Relaxed structures from a DFT study of C2H5 adsorbed on Si-terminated IrSi(011) (axes b < a < c)

They can include metastable forms and reference structures, such as a clean host or a free molecule. Learned potentials proposed many of the starting structures, and made any amorphous part.

A slab (C2H5Ir48Si48), relaxed in rev-vdW-DF2 with the first 48 atoms held:
103
Lattice="13.176 0 0 -5.5698 11.9409 0 0 0 25" pbc="T T F"
Si 6.923 2.416 6
Si -0.296 2.818 6
Si 2.237 5.401 6
Si 8.194 5.803 6
Si -2.449 8.386 6
Si 3.507 8.788 6
Si 6.04 11.371 6
Si -1.179 11.774 6
Ir 0.398 0.6 6.788
Ir 4.62 2.107 6.788
Ir 8.888 3.585 6.788
Ir -0.066 5.092 6.788
Ir 4.201 6.571 6.788
Ir 8.423 8.078 6.788
Ir -0.485 9.556 6.788
Ir 3.737 11.063 6.788
Ir 6.696 0.194 7.05
Ir 10.963 1.672 7.05
Ir 2.009 3.179 7.05
Ir 6.277 4.657 7.05
Ir -2.677 6.164 7.05
Ir 1.59 7.643 7.05
Ir 5.812 9.15 7.05
Ir -3.096 10.628 7.05
Si 2.703 0.961 7.837
Si 8.66 1.364 7.837
Si 11.193 3.947 7.837
Si 3.973 4.349 7.837
Si 6.506 6.932 7.837
Si -0.713 7.334 7.837
Si 1.82 9.917 7.837
Si 7.777 10.319 7.837
Si 12.434 0.724 8.916
Si 5.215 1.126 8.916
Si 7.747 3.709 8.916
Si 0.528 4.111 8.916
Si 3.061 6.694 8.916
Si 9.018 7.096 8.916
Si -1.625 9.68 8.916
Si 4.331 10.082 8.916
Ir 10.131 0.415 9.704
Ir 1.222 1.894 9.704
Ir 5.444 3.401 9.704
Ir 9.712 4.879 9.704
Ir 0.758 6.386 9.704
Ir 5.025 7.864 9.704
Ir -3.929 9.371 9.704
Ir 0.339 10.849 9.704
Ir 7.517 1.503 9.902
Ir -1.373 2.975 9.889
Ir 2.837 4.489 9.913
Ir 7.115 5.961 9.91
Ir -1.848 7.473 9.914
Ir 2.424 8.942 9.906
Ir 6.638 10.463 9.906
Ir -2.26 11.933 9.911
Si 3.507 2.274 10.745
Si 9.508 2.648 10.717
Si -1.176 5.253 10.748
Si 4.819 5.636 10.742
Si 7.318 8.244 10.737
Si 2.634 11.232 10.729
Si -4.558 11.609 10.736
Si 0.129 8.623 10.752
Si 0.118 2.155 11.874
Si 6.131 2.493 11.876
Si 8.604 5.122 11.889
Si 1.453 5.489 11.888
Si 3.907 8.107 11.878
Si -3.223 8.467 11.885
Si -0.771 11.105 11.888
Si 5.206 11.479 11.93
Ir 6.868 0.28 12.549
Ir 10.985 1.868 12.515
Ir 2.163 3.278 12.604
Ir 6.298 4.835 12.579
Ir -2.529 6.249 12.601
Ir 1.602 7.827 12.594
Ir 5.965 9.246 12.566
Ir -3.083 10.813 12.58
Ir 4.199 1.352 12.805
Ir 8.364 2.846 12.753
Ir -0.487 4.336 12.811
Ir 3.694 5.872 12.807
Ir 8.005 7.32 12.8
Ir -0.995 8.869 12.816
Ir 3.312 10.29 12.753
Ir 7.478 11.845 12.789
Si 1.855 1.058 13.413
Si 4.419 3.634 13.413
Si 10.342 4.006 13.412
Si -0.277 6.619 13.41
Si 5.673 7.033 13.405
Si 8.213 9.608 13.396
Si 0.994 10.033 13.428
Si 9.096 0.646 13.652
C 9.334 0.561 15.535
H 11.513 0.353 15.575
H 5.072 10.75 15.633
H 8.444 0.052 15.941
H 9.31 1.601 15.905
C 5.049 11.794 15.983
H 5.134 11.79 17.08

A slab (C2H5Ir48Si48), relaxed in rev-vdW-DF2 with the first 48 atoms held:
103
Lattice="13.176 0 0 -5.5698 11.9409 0 0 0 25" pbc="T T F"
Si 6.923 2.416 6
Si -0.296 2.818 6
Si 2.237 5.401 6
Si 8.194 5.803 6
Si -2.449 8.386 6
Si 3.507 8.788 6
Si 6.04 11.371 6
Si -1.179 11.774 6
Ir 0.398 0.6 6.788
Ir 4.62 2.107 6.788
Ir 8.888 3.585 6.788
Ir -0.066 5.092 6.788
Ir 4.201 6.571 6.788
Ir 8.423 8.078 6.788
Ir -0.485 9.556 6.788
Ir 3.737 11.063 6.788
Ir 6.696 0.194 7.05
Ir 10.963 1.672 7.05
Ir 2.009 3.179 7.05
Ir 6.277 4.657 7.05
Ir -2.677 6.164 7.05
Ir 1.59 7.643 7.05
Ir 5.812 9.15 7.05
Ir -3.096 10.628 7.05
Si 2.703 0.961 7.837
Si 8.66 1.364 7.837
Si 11.193 3.947 7.837
Si 3.973 4.349 7.837
Si 6.506 6.932 7.837
Si -0.713 7.334 7.837
Si 1.82 9.917 7.837
Si 7.777 10.319 7.837
Si 12.434 0.724 8.916
Si 5.215 1.126 8.916
Si 7.747 3.709 8.916
Si 0.528 4.111 8.916
Si 3.061 6.694 8.916
Si 9.018 7.096 8.916
Si -1.625 9.68 8.916
Si 4.331 10.082 8.916
Ir 10.131 0.415 9.704
Ir 1.222 1.894 9.704
Ir 5.444 3.401 9.704
Ir 9.712 4.879 9.704
Ir 0.758 6.386 9.704
Ir 5.025 7.864 9.704
Ir -3.929 9.371 9.704
Ir 0.339 10.849 9.704
Ir 7.523 1.504 9.913
Ir -1.375 2.976 9.91
Ir 2.839 4.487 9.914
Ir 7.111 5.956 9.906
Ir -1.852 7.478 9.906
Ir 2.427 8.947 9.911
Ir 6.635 10.459 9.902
Ir -2.257 11.931 9.89
Si 3.51 2.268 10.748
Si 9.505 2.65 10.742
Si -1.172 5.259 10.737
Si 7.321 8.247 10.726
Si 0.129 8.624 10.735
Si 2.624 11.229 10.745
Si -4.551 11.604 10.719
Si 4.814 5.638 10.75
Si 0.113 2.137 11.888
Si 6.139 2.502 11.887
Si 8.594 5.12 11.878
Si 1.462 5.481 11.885
Si 3.912 8.12 11.887
Si -3.283 8.496 11.932
Si -0.767 11.11 11.875
Si 5.247 11.448 11.876
Ir 5.984 9.234 12.544
Ir -3.076 10.824 12.52
Ir 6.849 0.292 12.604
Ir 10.983 1.85 12.581
Ir 2.156 3.264 12.6
Ir 6.287 4.841 12.591
Ir -2.527 6.261 12.568
Ir 1.603 7.828 12.58
Ir 7.998 7.303 12.749
Ir 4.198 1.351 12.811
Ir 8.379 2.886 12.806
Ir -0.486 4.336 12.8
Ir 3.689 5.882 12.815
Ir -1.011 8.859 12.788
Ir 3.315 10.307 12.806
Ir 7.48 11.802 12.752
Si 9.105 0.648 13.414
Si 1.851 1.022 13.413
Si 4.41 3.634 13.41
Si 10.358 4.048 13.406
Si -0.279 6.624 13.397
Si 5.678 7.047 13.419
Si 0.97 10.014 13.413
Si 8.207 9.597 13.651
C 8.467 9.541 15.533
H -3.634 9.329 15.677
H -4.874 10.57 15.897
H 7.806 7.506 15.973
H 6.53 8.731 16.143
C 7.603 8.539 16.299
H 7.798 8.593 17.381

A slab (C2H5Ir48Si48), relaxed in rev-vdW-DF2 with the first 48 atoms held:
103
Lattice="13.176 0 0 -5.5698 11.9409 0 0 0 25" pbc="T T F"
Si 6.923 2.416 6
Si -0.296 2.818 6
Si 2.237 5.401 6
Si 8.194 5.803 6
Si -2.449 8.386 6
Si 3.507 8.788 6
Si 6.04 11.371 6
Si -1.179 11.774 6
Ir 0.398 0.6 6.788
Ir 4.62 2.107 6.788
Ir 8.888 3.585 6.788
Ir -0.066 5.092 6.788
Ir 4.201 6.571 6.788
Ir 8.423 8.078 6.788
Ir -0.485 9.556 6.788
Ir 3.737 11.063 6.788
Ir 6.696 0.194 7.05
Ir 10.963 1.672 7.05
Ir 2.009 3.179 7.05
Ir 6.277 4.657 7.05
Ir -2.677 6.164 7.05
Ir 1.59 7.643 7.05
Ir 5.812 9.15 7.05
Ir -3.096 10.628 7.05
Si 2.703 0.961 7.837
Si 8.66 1.364 7.837
Si 11.193 3.947 7.837
Si 3.973 4.349 7.837
Si 6.506 6.932 7.837
Si -0.713 7.334 7.837
Si 1.82 9.917 7.837
Si 7.777 10.319 7.837
Si 12.434 0.724 8.916
Si 5.215 1.126 8.916
Si 7.747 3.709 8.916
Si 0.528 4.111 8.916
Si 3.061 6.694 8.916
Si 9.018 7.096 8.916
Si -1.625 9.68 8.916
Si 4.331 10.082 8.916
Ir 10.131 0.415 9.704
Ir 1.222 1.894 9.704
Ir 5.444 3.401 9.704
Ir 9.712 4.879 9.704
Ir 0.758 6.386 9.704
Ir 5.025 7.864 9.704
Ir -3.929 9.371 9.704
Ir 0.339 10.849 9.704
Ir 7.523 1.504 9.913
Ir -1.375 2.976 9.91
Ir 2.839 4.487 9.914
Ir 7.111 5.956 9.906
Ir -1.852 7.478 9.906
Ir 2.427 8.947 9.911
Ir 6.635 10.459 9.902
Ir -2.257 11.931 9.89
Si 3.51 2.268 10.748
Si 9.505 2.65 10.743
Si -1.172 5.259 10.737
Si 7.321 8.247 10.726
Si 0.129 8.624 10.735
Si 2.624 11.229 10.745
Si -4.551 11.604 10.719
Si 4.814 5.638 10.75
Si 0.114 2.137 11.889
Si 6.139 2.502 11.887
Si 8.594 5.119 11.877
Si 1.462 5.481 11.885
Si 3.912 8.12 11.887
Si -3.283 8.496 11.932
Si -0.767 11.11 11.875
Si 5.247 11.448 11.876
Ir 5.984 9.234 12.544
Ir -3.076 10.824 12.521
Ir 6.849 0.291 12.604
Ir 10.983 1.85 12.581
Ir 2.156 3.264 12.6
Ir 6.287 4.841 12.59
Ir -2.527 6.261 12.567
Ir 1.603 7.827 12.58
Ir 7.998 7.302 12.747
Ir 4.198 1.351 12.811
Ir 8.379 2.885 12.807
Ir -0.486 4.335 12.8
Ir 3.689 5.882 12.815
Ir -1.011 8.858 12.788
Ir 3.315 10.307 12.806
Ir 7.48 11.802 12.754
Si 9.105 0.648 13.414
Si 1.851 1.022 13.413
Si 4.41 3.633 13.41
Si 10.359 4.048 13.406
Si -0.279 6.623 13.397
Si 5.678 7.046 13.419
Si 0.97 10.013 13.413
Si 8.207 9.595 13.651
C 8.469 9.532 15.532
H -3.623 9.374 15.674
H 7.911 7.46 15.94
H 8.252 10.547 15.909
H 6.577 8.616 16.137
C 7.659 8.475 16.285
H 7.857 8.521 17.367

A slab (C2H5Ir48Si48), relaxed in rev-vdW-DF2 with the first 48 atoms held:
103
Lattice="13.176 0 0 -5.5698 11.9409 0 0 0 25" pbc="T T F"
Si 6.923 2.416 6
Si -0.296 2.818 6
Si 2.237 5.401 6
Si 8.194 5.803 6
Si -2.449 8.386 6
Si 3.507 8.788 6
Si 6.04 11.371 6
Si -1.179 11.774 6
Ir 0.398 0.6 6.788
Ir 4.62 2.107 6.788
Ir 8.888 3.585 6.788
Ir -0.066 5.092 6.788
Ir 4.201 6.571 6.788
Ir 8.423 8.078 6.788
Ir -0.485 9.556 6.788
Ir 3.737 11.063 6.788
Ir 6.696 0.194 7.05
Ir 10.963 1.672 7.05
Ir 2.009 3.179 7.05
Ir 6.277 4.657 7.05
Ir -2.677 6.164 7.05
Ir 1.59 7.643 7.05
Ir 5.812 9.15 7.05
Ir -3.096 10.628 7.05
Si 2.703 0.961 7.837
Si 8.66 1.364 7.837
Si 11.193 3.947 7.837
Si 3.973 4.349 7.837
Si 6.506 6.932 7.837
Si -0.713 7.334 7.837
Si 1.82 9.917 7.837
Si 7.777 10.319 7.837
Si 12.434 0.724 8.916
Si 5.215 1.126 8.916
Si 7.747 3.709 8.916
Si 0.528 4.111 8.916
Si 3.061 6.694 8.916
Si 9.018 7.096 8.916
Si -1.625 9.68 8.916
Si 4.331 10.082 8.916
Ir 10.131 0.415 9.704
Ir 1.222 1.894 9.704
Ir 5.444 3.401 9.704
Ir 9.712 4.879 9.704
Ir 0.758 6.386 9.704
Ir 5.025 7.864 9.704
Ir -3.929 9.371 9.704
Ir 0.339 10.849 9.704
Ir 7.522 1.506 9.889
Ir -1.378 2.977 9.914
Ir 2.838 4.489 9.911
Ir 7.114 5.961 9.912
Ir -1.853 7.469 9.906
Ir 2.429 8.94 9.902
Ir 6.639 10.46 9.91
Ir -2.255 11.932 9.906
Si 3.516 2.27 10.735
Si 9.503 2.648 10.747
Si 4.823 5.632 10.745
Si 7.316 8.242 10.742
Si 0.135 8.627 10.729
Si 2.625 11.228 10.717
Si -4.553 11.61 10.737
Si -1.171 5.255 10.752
Si 0.105 2.151 11.885
Si 6.148 2.51 11.875
Si 8.606 5.13 11.888
Si 1.459 5.488 11.888
Si 3.912 8.102 11.875
Si -3.235 8.461 11.879
Si -0.729 11.063 11.932
Si 5.251 11.455 11.888
Ir 6.863 0.296 12.514
Ir 1.597 7.835 12.548
Ir 10.978 1.843 12.6
Ir 2.172 3.27 12.579
Ir 6.301 4.838 12.604
Ir -2.515 6.253 12.594
Ir 5.964 9.244 12.579
Ir -3.073 10.806 12.567
Ir 4.211 1.336 12.79
Ir 8.381 2.884 12.811
Ir -0.473 4.339 12.816
Ir 3.695 5.869 12.806
Ir 8.005 7.322 12.807
Ir -1.003 8.844 12.754
Ir 3.288 10.276 12.753
Ir 7.496 11.842 12.801
Si 9.074 0.618 13.406
Si 1.876 1.056 13.397
Si 4.42 3.62 13.413
Si 10.36 4.04 13.41
Si -0.258 6.634 13.428
Si 5.67 7.034 13.414
Si 8.221 9.607 13.405
Si 0.983 10.013 13.655
C 0.761 10.158 15.538
H -0.234 10.608 15.696
H 0.7 9.12 15.909
H 7.44 0.051 15.957
H 2.842 10.512 16.121
C 1.841 10.942 16.286
H 1.649 10.938 17.37

A slab (C2H5Ir48Si48), relaxed in rev-vdW-DF2 with the first 48 atoms held:
103
Lattice="13.176 0 0 -5.5698 11.9409 0 0 0 25" pbc="T T F"
Si 6.923 2.416 6
Si -0.296 2.818 6
Si 2.237 5.401 6
Si 8.194 5.803 6
Si -2.449 8.386 6
Si 3.507 8.788 6
Si 6.04 11.371 6
Si -1.179 11.774 6
Ir 0.398 0.6 6.788
Ir 4.62 2.107 6.788
Ir 8.888 3.585 6.788
Ir -0.066 5.092 6.788
Ir 4.201 6.571 6.788
Ir 8.423 8.078 6.788
Ir -0.485 9.556 6.788
Ir 3.737 11.063 6.788
Ir 6.696 0.194 7.05
Ir 10.963 1.672 7.05
Ir 2.009 3.179 7.05
Ir 6.277 4.657 7.05
Ir -2.677 6.164 7.05
Ir 1.59 7.643 7.05
Ir 5.812 9.15 7.05
Ir -3.096 10.628 7.05
Si 2.703 0.961 7.837
Si 8.66 1.364 7.837
Si 11.193 3.947 7.837
Si 3.973 4.349 7.837
Si 6.506 6.932 7.837
Si -0.713 7.334 7.837
Si 1.82 9.917 7.837
Si 7.777 10.319 7.837
Si 12.434 0.724 8.916
Si 5.215 1.126 8.916
Si 7.747 3.709 8.916
Si 0.528 4.111 8.916
Si 3.061 6.694 8.916
Si 9.018 7.096 8.916
Si -1.625 9.68 8.916
Si 4.331 10.082 8.916
Ir 10.131 0.415 9.704
Ir 1.222 1.894 9.704
Ir 5.444 3.401 9.704
Ir 9.712 4.879 9.704
Ir 0.758 6.386 9.704
Ir 5.025 7.864 9.704
Ir -3.929 9.371 9.704
Ir 0.339 10.849 9.704
Ir 7.521 1.499 9.906
Ir -1.374 2.97 9.902
Ir 2.836 4.49 9.91
Ir 7.118 5.961 9.906
Ir -1.851 7.476 9.889
Ir 2.425 8.948 9.914
Ir 6.641 10.46 9.911
Ir -2.259 11.931 9.913
Si 3.512 2.271 10.742
Si 9.508 2.657 10.729
Si -1.178 5.258 10.717
Si 4.819 5.639 10.736
Si 7.319 8.24 10.736
Si 0.13 8.618 10.748
Si -4.55 11.602 10.745
Si 2.633 11.225 10.752
Si 0.109 2.131 11.876
Si 6.137 2.49 11.878
Si 8.644 5.093 11.93
Si 1.446 5.485 11.889
Si 3.907 8.121 11.885
Si -3.225 8.481 11.874
Si -0.768 11.1 11.888
Si 5.262 11.458 11.888
Ir 10.969 1.864 12.548
Ir -2.509 6.267 12.515
Ir 6.858 0.282 12.594
Ir 2.161 3.273 12.579
Ir 6.299 4.836 12.565
Ir 1.604 7.813 12.601
Ir 5.975 9.24 12.581
Ir -3.072 10.809 12.604
Ir 4.202 1.352 12.807
Ir 8.367 2.874 12.753
Ir -0.515 4.305 12.753
Ir 3.692 5.871 12.8
Ir 8.015 7.306 12.79
Ir -0.992 8.854 12.811
Ir 3.33 10.31 12.816
Ir 7.498 11.84 12.805
Si 9.114 0.664 13.428
Si 1.867 1.063 13.413
Si 4.417 3.637 13.405
Si -0.3 6.588 13.412
Si 5.678 7.027 13.396
Si 8.223 9.591 13.413
Si 0.987 10.01 13.41
Si 10.358 4.039 13.652
C 10.18 4.22 15.535
H 8.029 4.606 15.638
H 9.02 6.075 15.57
H 10.123 3.197 15.944
H -2.054 4.663 15.902
C 8.974 5.054 15.983
H 8.937 5.134 17.08
